Relaxed surfaces of AgFeMo2O8 (C2/c)

Miller indices refer to the conventional cell with roughly a = 9.9 Å, b = 5.3 Å, c = 13.8 Å, beta = 90.4°. A slab's termination, or an adsorbate's site, needn't be the most stable one. Unless it was free, the lattice is the bulk crystal's, which may come from another functional.

A (001) slab (8 Ag, 8 Fe, 16 Mo and 64 O atoms), relaxed in r2SCAN+U with the first 60 atoms held:
96
Lattice="10.4562 0 0 -5.2281 9.9085 0 0 0 28.3299" pbc="T T F"
O 1.656 1.026 8.999
O 6.884 1.026 8.999
O -0.958 5.98 8.999
O 4.27 5.98 8.999
Fe 0 0 9.491
Fe 5.228 0 9.491
Fe -2.614 4.954 9.491
Fe 2.614 4.954 9.491
O 0.958 3.929 9.984
O 6.186 3.929 9.984
O -1.656 8.883 9.984
O 3.572 8.883 9.984
O -0.59 1.545 10.58
O 4.639 1.545 10.58
O -3.204 6.499 10.58
O 2.025 6.499 10.58
Mo -0.195 3.212 11.107
Mo 5.033 3.212 11.107
O -1.683 4.237 11.132
O 3.545 4.237 11.132
Mo -2.809 8.166 11.107
Mo 2.419 8.166 11.107
O -4.297 9.191 11.132
O 0.931 9.191 11.132
O 0.556 3.22 12.662
O 5.784 3.22 12.662
O -2.058 8.174 12.662
O 3.17 8.174 12.662
Ag 2.211 4.952 12.929
Ag 7.439 4.952 12.929
Ag -0.403 9.906 12.929
Ag 4.825 9.906 12.929
O 3.17 1.729 13.195
O 8.398 1.729 13.195
O 0.556 6.683 13.195
O 5.784 6.683 13.195
O 0.931 0.712 14.725
O 6.159 0.712 14.725
O -1.683 5.666 14.725
O 3.545 5.666 14.725
Mo 2.419 1.737 14.751
Mo 7.647 1.737 14.751
Mo -0.195 6.691 14.751
Mo 5.033 6.691 14.751
O 2.025 3.404 15.278
O 7.253 3.404 15.278
O -0.59 8.358 15.278
O 4.639 8.358 15.278
O 3.572 1.02 15.874
O 8.8 1.02 15.874
O 0.958 5.975 15.874
O 6.186 5.975 15.874
Fe 2.614 4.949 16.366
Fe 7.842 4.949 16.366
Fe 0 9.903 16.366
Fe 5.228 9.903 16.366
O -0.958 3.923 16.858
O 4.27 3.923 16.858
O -3.572 8.877 16.858
O 1.656 8.877 16.858
O 7.354 1.66 6.27
Ag -1.997 4.916 6.311
O -0.488 6.615 6.27
Ag 0.617 9.869 6.311
O 2.18 1.892 6.352
O 4.793 6.846 6.352
O 4.323 0.709 7.849
O 6.937 5.663 7.849
O 9.503 0.733 7.887
Mo 8.048 1.723 7.873
Mo 2.829 1.771 7.91
O 1.66 5.687 7.887
Mo 0.206 6.677 7.873
Mo 5.443 6.725 7.91
O 8.47 3.434 8.294
O 0.628 8.388 8.294
O 3.282 3.401 8.5
O 5.895 8.355 8.5
O -1.929 6.481 17.448
O 0.614 1.543 17.455
O 5.912 1.527 17.452
O 3.23 6.497 17.453
Mo 0.212 3.205 17.97
Mo 5.442 3.204 17.961
O 1.676 4.204 17.951
O 6.92 4.258 18.028
Mo -2.4 8.157 17.96
Mo 2.826 8.159 17.969
O -0.923 9.211 18.028
O 4.289 9.158 17.951
Ag 5.935 0.116 19.51
O 4.814 3.052 19.534
Ag -1.91 5.072 19.512
O -3.027 8 19.533
O -0.51 3.293 19.56
O 2.104 8.245 19.56

A (001) slab (8 Ag, 8 Fe, 16 Mo and 64 O atoms), relaxed in r2SCAN+U with the first 30 atoms held:
96
Lattice="10.4562 0 0 -5.2281 9.9085 0 0 0 28.3299" pbc="T T F"
O 7.354 1.66 6.27
Ag -1.997 4.916 6.311
O -0.488 6.615 6.27
Ag 0.617 9.869 6.311
O 2.18 1.892 6.352
O 4.793 6.846 6.352
O 4.323 0.709 7.849
O 6.937 5.663 7.849
O 9.503 0.733 7.887
Mo 8.048 1.723 7.873
Mo 2.829 1.771 7.91
O 1.66 5.687 7.887
Mo 0.206 6.677 7.873
Mo 5.443 6.725 7.91
O 8.47 3.434 8.294
O 0.628 8.388 8.294
O 3.282 3.401 8.5
O 5.895 8.355 8.5
O 1.656 1.026 8.999
O 6.884 1.026 8.999
O -0.958 5.98 8.999
O 4.27 5.98 8.999
Fe 0 0 9.491
Fe 5.228 0 9.491
Fe -2.614 4.954 9.491
Fe 2.614 4.954 9.491
O 0.958 3.929 9.984
O 6.186 3.929 9.984
O -1.656 8.883 9.984
O 3.572 8.883 9.984
O 4.616 1.534 10.572
O -0.572 1.552 10.594
O -3.226 6.488 10.572
O 2.042 6.506 10.594
Mo -0.181 3.214 11.122
Mo 5.009 3.21 11.085
O -1.687 4.218 11.102
Mo -2.833 8.165 11.085
Mo 2.433 8.168 11.122
O 0.927 9.172 11.102
O 3.538 4.249 11.171
O -4.305 9.204 11.171
O 5.763 3.184 12.636
O -2.079 8.138 12.636
O 0.564 3.249 12.682
O 3.178 8.203 12.682
Ag 4.75 0.013 12.85
Ag 7.363 4.968 12.85
Ag 2.289 4.921 13.027
Ag 4.903 9.875 13.027
O 3.089 1.711 13.237
O 8.495 1.706 13.211
O 0.653 6.661 13.212
O 5.703 6.666 13.237
O 6.198 0.673 14.547
O -1.644 5.627 14.547
Mo 7.662 1.729 14.72
Mo -0.181 6.684 14.72
Mo 2.41 1.764 14.825
Mo 5.024 6.718 14.825
O 0.927 0.741 14.914
O 3.541 5.695 14.914
O 7.248 3.437 15.127
O -0.594 8.391 15.127
O 2.093 3.439 15.363
O 4.707 8.393 15.363
O 3.603 1.044 15.909
O 8.781 1.038 15.895
O 0.939 5.992 15.895
O 6.217 5.998 15.909
Fe -2.585 4.951 16.188
Fe 0.029 9.905 16.188
Fe 10.426 0.029 16.555
Fe 2.584 4.983 16.555
O -0.995 3.906 16.726
O 1.619 8.86 16.726
O 6.045 1.658 17.012
O -1.797 6.612 17.012
O 4.185 3.924 17.236
O -3.658 8.878 17.236
O 0.47 1.589 17.654
O 3.084 6.544 17.654
Mo 5.592 3.121 17.933
O 6.977 4.261 17.927
Mo -2.25 8.075 17.933
O -0.865 9.215 17.927
Mo 0.036 3.284 18.011
O 1.512 4.262 18.049
Mo 2.65 8.238 18.011
O 4.125 9.217 18.049
O -0.823 3.494 19.526
O 1.791 8.448 19.526
O 5.283 2.537 19.552
O -2.559 7.491 19.551
Ag 5.881 0.396 19.688
Ag -1.961 5.35 19.687

A (001) slab with H2O added as an adsorbate (8 Ag, 8 Fe, 2 H, 16 Mo and 65 O atoms), relaxed in r2SCAN+U with the first 30 atoms held:
99
Lattice="10.4562 0 0 -5.2281 9.9085 0 0 0 28.3299" pbc="T T F"
O 7.354 1.66 6.27
Ag -1.997 4.916 6.311
O -0.488 6.615 6.27
Ag 0.617 9.869 6.311
O 2.18 1.892 6.352
O 4.793 6.846 6.352
O 4.323 0.709 7.849
O 6.937 5.663 7.849
O 9.503 0.733 7.887
Mo 8.048 1.723 7.873
Mo 2.829 1.771 7.91
O 1.66 5.687 7.887
Mo 0.206 6.677 7.873
Mo 5.443 6.725 7.91
O 8.47 3.434 8.294
O 0.628 8.388 8.294
O 3.282 3.401 8.5
O 5.895 8.355 8.5
O 1.656 1.026 8.999
O 6.884 1.026 8.999
O -0.958 5.98 8.999
O 4.27 5.98 8.999
Fe 0 0 9.491
Fe 5.228 0 9.491
Fe -2.614 4.954 9.491
Fe 2.614 4.954 9.491
O 0.958 3.929 9.984
O 6.186 3.929 9.984
O -1.656 8.883 9.984
O 3.572 8.883 9.984
O -0.565 1.549 10.604
O 4.621 1.534 10.58
O -3.218 6.487 10.579
O 2.032 6.506 10.592
Mo -0.177 3.215 11.126
Mo 5.012 3.213 11.091
O -1.685 4.217 11.102
Mo -2.829 8.165 11.088
Mo 2.429 8.167 11.118
O 0.924 9.173 11.105
O 3.54 4.255 11.171
O -4.305 9.197 11.166
O 5.773 3.193 12.638
O -2.078 8.154 12.642
O 0.568 3.262 12.686
O 3.175 8.195 12.676
Ag 4.739 0.025 12.868
Ag 7.403 4.948 12.875
Ag 2.294 4.936 13.027
Ag 4.866 9.881 12.995
O 8.474 1.736 13.199
O 5.699 6.6 13.239
O 3.113 1.8 13.253
O 0.658 6.665 13.25
O 6.191 0.691 14.56
O -1.638 5.64 14.588
Mo 7.66 1.744 14.719
O 0.939 0.715 14.823
Mo 2.397 1.778 14.825
Mo -0.173 6.688 14.761
Mo 5.03 6.676 14.829
O 3.546 5.655 14.943
O 7.253 3.443 15.156
O -0.6 8.392 15.17
O 4.693 8.361 15.328
O 2.042 3.427 15.426
O 3.594 1.048 15.896
O 8.795 1.034 15.869
O 0.948 5.998 15.936
O 6.23 5.99 15.925
Fe 5.251 0.021 16.205
Fe -2.562 4.951 16.24
Fe 5.224 9.903 16.476
Fe 2.575 4.97 16.586
O -0.98 3.87 16.713
O 1.636 8.882 16.726
O 6.039 1.68 17.043
O -1.774 6.577 17.099
O -3.63 8.862 17.111
O 4.198 3.955 17.271
O 0.599 1.546 17.509
O 3.062 6.558 17.682
Mo -2.248 8.108 17.913
O -0.849 9.25 17.931
Mo 5.606 3.147 17.97
Mo 0.079 3.195 17.953
O 7.005 4.276 17.986
Mo 2.667 8.263 18.006
O 4.152 9.222 18.017
O 1.507 4.269 18.116
O -0.794 3.228 19.444
O -2.643 7.649 19.525
O 1.795 8.465 19.533
O 5.278 2.564 19.582
Ag -1.843 5.337 19.637
H 0.976 5.501 19.564
Ag 5.851 0.41 19.7
H 0.73 6.945 20.046
O 0.376 6.042 20.106

A (001) slab with H2O added as an adsorbate (8 Ag, 8 Fe, 2 H, 16 Mo and 65 O atoms), relaxed in r2SCAN+U with the first 30 atoms held:
99
Lattice="10.4562 0 0 -5.2281 9.9085 0 0 0 28.3299" pbc="T T F"
Ag 5.935 0.116 6.32
O 4.814 3.052 6.296
O -0.51 3.293 6.27
Ag -1.91 5.072 6.317
O -3.027 8 6.297
O 2.104 8.245 6.27
O 6.92 4.258 7.802
O -0.923 9.211 7.802
Mo 0.212 3.205 7.86
Mo 5.442 3.204 7.869
O 1.676 4.204 7.879
Mo -2.4 8.157 7.87
Mo 2.826 8.159 7.861
O 4.289 9.158 7.878
O 0.614 1.543 8.375
O 5.912 1.527 8.378
O -1.929 6.481 8.381
O 3.23 6.497 8.377
O -0.958 3.923 8.971
O 4.27 3.923 8.971
O -3.572 8.877 8.971
O 1.656 8.877 8.971
Fe 2.614 4.949 9.464
Fe 7.842 4.949 9.464
Fe 0 9.903 9.464
Fe 5.228 9.903 9.464
O 3.572 1.02 9.956
O 8.8 1.02 9.956
O 0.958 5.975 9.956
O 6.186 5.975 9.956
O 7.221 3.397 10.52
O -0.61 8.351 10.527
O 2.06 3.417 10.602
O 4.677 8.372 10.61
O 0.926 0.732 11.105
O 6.152 0.701 11.11
Mo 2.425 1.736 11.091
Mo 7.634 1.737 11.064
O -1.686 5.649 11.111
O 3.545 5.682 11.105
Mo -0.203 6.687 11.071
Mo 5.043 6.689 11.096
O 3.172 1.691 12.649
O 8.384 1.754 12.618
O 0.552 6.698 12.622
O 5.796 6.641 12.65
Ag 10.026 0.004 12.889
Ag 7.46 4.914 12.916
Ag 2.231 4.976 12.911
Ag -0.417 9.873 12.902
O 5.788 3.223 13.226
O 0.562 3.275 13.168
O -2.048 8.105 13.187
O 3.17 8.144 13.17
O -4.277 9.183 14.641
Mo -0.171 3.212 14.73
O -1.687 4.203 14.747
O 3.564 4.269 14.705
Mo -2.825 8.118 14.728
Mo 2.426 8.148 14.729
O 0.927 9.17 14.7
Mo 5.017 3.209 14.77
O -0.554 1.527 15.194
O 4.596 1.526 15.247
O -3.238 6.451 15.253
O 2.029 6.49 15.27
O 3.59 8.868 15.835
O 0.979 3.907 15.869
O 6.18 3.89 15.915
O -1.658 8.825 15.856
Fe -5.182 9.894 16.314
Fe -0.044 9.885 16.293
Fe 2.642 4.95 16.399
Fe 7.821 4.928 16.357
O 1.617 1.044 16.842
O 6.844 1.039 16.804
O -0.991 5.984 16.823
O 4.227 5.996 16.926
O 3.32 3.371 17.335
O 5.95 8.335 17.28
O 8.456 3.383 17.515
O 0.654 8.379 17.464
O 9.487 0.703 17.886
Mo 8.032 1.693 17.92
Mo 2.823 1.753 17.926
Mo 0.187 6.687 17.928
Mo 5.468 6.743 17.947
O 4.288 0.664 17.976
O 1.622 5.656 17.966
O 6.947 5.668 18.022
O 2.179 1.892 19.488
O -0.521 6.731 19.516
O 4.868 6.95 19.516
Ag 0.627 9.784 19.465
O 7.362 1.593 19.557
Ag -2.145 5.053 19.721
H 8.183 2.604 20.768
O 8.65 3.362 21.181
H -0.886 3.089 21.257

A (001) slab with H2O added as an adsorbate (8 Ag, 8 Fe, 2 H, 16 Mo and 65 O atoms), relaxed in r2SCAN+U with the first 30 atoms held:
99
Lattice="10.4562 0 0 -5.2281 9.9085 0 0 0 28.3299" pbc="T T F"
Ag 5.935 0.116 6.32
O 4.814 3.052 6.296
O -0.51 3.293 6.27
Ag -1.91 5.072 6.317
O -3.027 8 6.297
O 2.104 8.245 6.27
O 6.92 4.258 7.802
O -0.923 9.211 7.802
Mo 0.212 3.205 7.86
Mo 5.442 3.204 7.869
O 1.676 4.204 7.879
Mo -2.4 8.157 7.87
Mo 2.826 8.159 7.861
O 4.289 9.158 7.878
O 0.614 1.543 8.375
O 5.912 1.527 8.378
O -1.929 6.481 8.381
O 3.23 6.497 8.377
O -0.958 3.923 8.971
O 4.27 3.923 8.971
O -3.572 8.877 8.971
O 1.656 8.877 8.971
Fe 2.614 4.949 9.464
Fe 7.842 4.949 9.464
Fe 0 9.903 9.464
Fe 5.228 9.903 9.464
O 3.572 1.02 9.956
O 8.8 1.02 9.956
O 0.958 5.975 9.956
O 6.186 5.975 9.956
O 7.223 3.398 10.521
O -0.611 8.351 10.526
O 2.06 3.417 10.602
O 4.677 8.373 10.609
O 0.926 0.733 11.105
O 6.152 0.703 11.11
Mo 2.425 1.737 11.091
Mo 7.635 1.737 11.064
O -1.686 5.652 11.111
O 3.545 5.684 11.105
Mo -0.203 6.688 11.07
Mo 5.043 6.69 11.095
O 3.172 1.694 12.649
O 8.384 1.754 12.619
O 0.551 6.701 12.622
O 5.795 6.643 12.65
Ag 10.033 0.01 12.893
Ag 7.462 4.927 12.921
Ag 2.232 4.983 12.913
Ag -0.412 9.882 12.908
O 5.79 3.234 13.231
O 0.561 3.282 13.17
O -2.046 8.121 13.196
O 3.172 8.157 13.177
Mo -0.17 3.226 14.734
O 3.565 4.283 14.708
Mo -2.821 8.137 14.738
Mo 2.43 8.164 14.737
O -4.272 9.202 14.651
O 0.932 9.188 14.71
Mo 5.02 3.223 14.775
O -1.686 4.218 14.751
O -0.555 1.544 15.205
O 4.6 1.541 15.254
O -3.237 6.471 15.259
O 2.028 6.508 15.277
O 3.595 8.884 15.844
O 0.981 3.923 15.87
O 6.184 3.906 15.918
O -1.651 8.842 15.865
Fe 0.049 0.004 16.324
Fe -0.037 9.902 16.303
Fe 7.824 4.944 16.362
Fe 2.644 4.964 16.401
O 6.849 1.06 16.818
O -0.99 6.003 16.824
O 1.62 1.062 16.852
O 4.225 6.017 16.924
O 3.325 3.39 17.338
O 5.952 8.354 17.29
O 8.461 3.405 17.524
O 0.655 8.394 17.481
O 9.488 0.723 17.897
Mo 8.037 1.716 17.934
Mo 2.83 1.771 17.932
Mo 0.186 6.699 17.935
Mo 5.465 6.76 17.948
O 4.295 0.685 17.983
O 1.621 5.67 17.97
O 6.943 5.685 18.02
O 2.193 1.91 19.496
O -0.527 6.733 19.521
O 4.866 6.96 19.518
Ag 0.643 9.802 19.468
O 7.364 1.621 19.572
Ag -2.178 5.111 19.756
H 8.022 2.679 20.807
O 8.419 3.448 21.272
H -1.133 3.191 21.475

A (001) slab with NH3 added as an adsorbate (8 Ag, 8 Fe, 3 H, 16 Mo, 1 N and 64 O atoms), relaxed in r2SCAN+U with the first 30 atoms held:
100
Lattice="10.4562 0 0 -5.2281 9.9085 0 0 0 28.3299" pbc="T T F"
Ag 5.935 0.116 6.32
O 4.814 3.052 6.296
O -0.51 3.293 6.27
Ag -1.91 5.072 6.317
O -3.027 8 6.297
O 2.104 8.245 6.27
O 6.92 4.258 7.802
O -0.923 9.211 7.802
Mo 0.212 3.205 7.86
Mo 5.442 3.204 7.869
O 1.676 4.204 7.879
Mo -2.4 8.157 7.87
Mo 2.826 8.159 7.861
O 4.289 9.158 7.878
O 0.614 1.543 8.375
O 5.912 1.527 8.378
O -1.929 6.481 8.381
O 3.23 6.497 8.377
O -0.958 3.923 8.971
O 4.27 3.923 8.971
O -3.572 8.877 8.971
O 1.656 8.877 8.971
Fe 2.614 4.949 9.464
Fe 7.842 4.949 9.464
Fe 0 9.903 9.464
Fe 5.228 9.903 9.464
O 3.572 1.02 9.956
O 8.8 1.02 9.956
O 0.958 5.975 9.956
O 6.186 5.975 9.956
O 7.229 3.397 10.526
O -0.617 8.352 10.521
O 2.062 3.417 10.608
O 4.673 8.372 10.604
O 0.93 0.73 11.107
O 6.156 0.698 11.11
Mo 2.429 1.735 11.096
Mo 7.639 1.735 11.07
O -1.69 5.656 11.11
O 3.54 5.687 11.106
Mo -0.206 6.691 11.065
Mo 5.039 6.691 11.092
O 8.394 1.748 12.622
O 5.788 6.647 12.648
O 0.543 6.707 12.619
O 3.18 1.689 12.651
Ag 10.071 0.029 12.918
Ag 7.429 4.922 12.901
Ag 2.195 4.966 12.897
Ag -0.378 9.887 12.922
O 0.553 3.212 13.178
O 5.793 3.167 13.206
O -2.056 8.197 13.225
O 3.191 8.221 13.191
Mo -0.19 3.214 14.738
Mo 5.018 3.184 14.747
O -1.692 4.232 14.707
O 3.563 4.244 14.658
O -4.273 9.247 14.717
O 0.943 9.185 14.743
Mo -2.82 8.185 14.772
Mo 2.45 8.177 14.751
O -3.248 6.505 15.248
O 2.057 6.496 15.223
O 4.605 1.517 15.274
O -0.581 1.554 15.278
O 0.978 3.926 15.846
O 6.183 3.898 15.872
O -1.65 8.864 15.913
O 3.6 8.878 15.887
Fe 2.658 4.941 16.337
Fe 7.798 4.96 16.299
Fe 0.035 0.023 16.411
Fe -0.006 9.897 16.356
O 6.854 1.057 16.848
O -1.003 6.007 16.792
O 1.636 1.047 16.949
O 4.23 6.016 16.855
O 3.352 3.38 17.298
O 5.933 8.342 17.342
O 8.514 3.46 17.456
O 0.649 8.329 17.455
Mo 8.044 1.771 17.937
O 1.646 5.646 17.908
Mo 0.197 6.654 17.906
Mo 5.421 6.736 17.943
O 9.478 0.73 17.98
Mo 2.882 1.784 17.97
O 6.884 5.65 17.997
O 4.359 0.7 18.056
Ag -1.947 4.86 19.442
O 7.36 1.851 19.523
O 2.279 1.994 19.537
O -0.473 6.595 19.532
O 4.738 6.911 19.494
Ag 0.547 9.832 19.619
H 2.587 8.124 20.33
N 1.726 8.387 20.808
H 1.176 7.539 20.916
H 1.99 8.709 21.731

A (001) slab with NH3 added as an adsorbate (8 Ag, 8 Fe, 3 H, 16 Mo, 1 N and 64 O atoms), relaxed in r2SCAN+U with the first 30 atoms held:
100
Lattice="10.4562 0 0 -5.2281 9.9085 0 0 0 28.3299" pbc="T T F"
Ag 5.935 0.116 6.32
O 4.814 3.052 6.296
O -0.51 3.293 6.27
Ag -1.91 5.072 6.317
O -3.027 8 6.297
O 2.104 8.245 6.27
O 6.92 4.258 7.802
O -0.923 9.211 7.802
Mo 0.212 3.205 7.86
Mo 5.442 3.204 7.869
O 1.676 4.204 7.879
Mo -2.4 8.157 7.87
Mo 2.826 8.159 7.861
O 4.289 9.158 7.878
O 0.614 1.543 8.375
O 5.912 1.527 8.378
O -1.929 6.481 8.381
O 3.23 6.497 8.377
O -0.958 3.923 8.971
O 4.27 3.923 8.971
O -3.572 8.877 8.971
O 1.656 8.877 8.971
Fe 2.614 4.949 9.464
Fe 7.842 4.949 9.464
Fe 0 9.903 9.464
Fe 5.228 9.903 9.464
O 3.572 1.02 9.956
O 8.8 1.02 9.956
O 0.958 5.975 9.956
O 6.186 5.975 9.956
O 7.234 3.398 10.532
O -0.618 8.353 10.522
O 2.065 3.418 10.612
O 4.671 8.371 10.601
O 0.932 0.727 11.104
O 6.157 0.698 11.108
Mo 2.429 1.734 11.097
Mo 7.64 1.733 11.072
O -1.69 5.658 11.109
O 3.54 5.686 11.106
Mo -0.207 6.691 11.064
Mo 5.038 6.691 11.09
O 8.394 1.737 12.624
O 5.787 6.648 12.647
O 0.543 6.706 12.619
O 3.182 1.683 12.651
Ag 10.075 0.021 12.912
Ag 7.414 4.924 12.897
Ag 2.183 4.961 12.895
Ag -0.376 9.88 12.917
O 5.789 3.144 13.196
O 0.558 3.175 13.172
O -2.052 8.197 13.234
O 3.187 8.224 13.189
O 3.566 4.239 14.646
Mo -0.192 3.201 14.728
Mo 5.017 3.174 14.738
O -1.684 4.232 14.674
Mo 2.445 8.178 14.748
O -4.272 9.249 14.711
O 0.943 9.192 14.741
Mo -2.821 8.185 14.778
O -3.25 6.502 15.247
O 2.051 6.496 15.216
O -0.593 1.548 15.284
O 4.604 1.512 15.28
O 0.98 3.922 15.827
O 6.191 3.887 15.855
O -1.654 8.863 15.922
O 3.597 8.874 15.885
Fe 2.657 4.941 16.322
Fe 7.807 4.95 16.278
Fe 0.03 0.013 16.406
Fe -0.004 9.893 16.362
O -0.997 5.999 16.774
O 4.237 6.004 16.837
O 1.623 1.048 16.949
O 6.839 1.05 16.891
O 3.347 3.379 17.287
O 5.941 8.328 17.32
O 8.543 3.445 17.404
O 0.649 8.327 17.453
Mo 8.062 1.778 17.938
O 1.647 5.639 17.897
Mo 0.197 6.646 17.894
Mo 5.435 6.719 17.921
O 9.478 0.714 17.983
Mo 2.865 1.792 17.966
O 6.895 5.628 17.983
O 4.338 0.701 18.061
Ag -1.959 4.836 19.442
O 7.415 1.913 19.536
O 2.255 2.016 19.53
O -0.48 6.582 19.514
O 4.76 6.894 19.474
Ag 0.494 9.875 19.612
H 2.592 8.27 20.336
N 1.731 8.512 20.821
H 1.211 7.651 20.958
H 1.996 8.872 21.729

A (001) slab (8 Ag, 8 Fe, 16 Mo and 64 O atoms), relaxed in r2SCAN+U with the first 30 atoms held:
96
Lattice="10.4562 0 0 -5.2281 9.9085 0 0 0 28.3299" pbc="T T F"
Ag 5.935 0.116 6.32
O 4.814 3.052 6.296
O -0.51 3.293 6.27
Ag -1.91 5.072 6.317
O -3.027 8 6.297
O 2.104 8.245 6.27
O 6.92 4.258 7.802
O -0.923 9.211 7.802
Mo 0.212 3.205 7.86
Mo 5.442 3.204 7.869
O 1.676 4.204 7.879
Mo -2.4 8.157 7.87
Mo 2.826 8.159 7.861
O 4.289 9.158 7.878
O 0.614 1.543 8.375
O 5.912 1.527 8.378
O -1.929 6.481 8.381
O 3.23 6.497 8.377
O -0.958 3.923 8.971
O 4.27 3.923 8.971
O -3.572 8.877 8.971
O 1.656 8.877 8.971
Fe 2.614 4.949 9.464
Fe 7.842 4.949 9.464
Fe 0 9.903 9.464
Fe 5.228 9.903 9.464
O 3.572 1.02 9.956
O 8.8 1.02 9.956
O 0.958 5.975 9.956
O 6.186 5.975 9.956
O 7.228 3.397 10.524
O -0.616 8.351 10.523
O 2.063 3.418 10.607
O 4.674 8.372 10.603
O 0.929 0.731 11.104
O 6.154 0.699 11.111
Mo 2.428 1.736 11.094
Mo 7.637 1.735 11.068
O -1.688 5.654 11.111
O 3.542 5.686 11.106
Mo -0.205 6.69 11.067
Mo 5.04 6.691 11.093
O 3.178 1.688 12.65
O 8.39 1.749 12.621
O 5.79 6.648 12.649
O 0.547 6.704 12.62
Ag 10.057 0.022 12.901
Ag 7.443 4.929 12.916
Ag 2.208 4.97 12.902
Ag -0.39 9.88 12.918
O 0.558 3.233 13.17
O 5.796 3.194 13.208
O -2.045 8.158 13.216
O 3.169 8.209 13.165
Mo -0.176 3.214 14.734
O -1.682 4.225 14.735
O 3.573 4.261 14.672
Mo 2.441 8.17 14.731
O -4.271 9.223 14.675
O 0.928 9.171 14.748
Mo 5.025 3.198 14.752
Mo -2.82 8.158 14.757
O -0.579 1.549 15.246
O 2.048 6.498 15.227
O 4.607 1.524 15.253
O -3.238 6.481 15.25
O 0.984 3.923 15.852
O 6.196 3.89 15.885
O -1.652 8.847 15.895
O 3.598 8.873 15.856
Fe 7.816 4.948 16.329
Fe -0.029 9.9 16.338
Fe 0.042 0.005 16.362
Fe 2.656 4.961 16.357
O 6.853 1.059 16.83
O -0.99 6.018 16.825
O 1.607 1.07 16.883
O 4.228 6.02 16.871
O 3.336 3.397 17.306
O 5.956 8.346 17.303
O 8.479 3.435 17.544
O 0.617 8.395 17.572
O 9.477 0.71 17.935
Mo 2.834 1.794 17.936
O 1.638 5.675 17.923
Mo 5.452 6.741 17.929
O 4.295 0.703 17.996
Mo 8.037 1.726 17.951
O 6.911 5.646 17.991
Mo 0.188 6.677 17.958
O 2.218 1.967 19.502
Ag -1.993 4.882 19.509
O 4.831 6.911 19.493
Ag 0.622 9.877 19.515
O 7.348 1.668 19.557
O -0.501 6.587 19.562
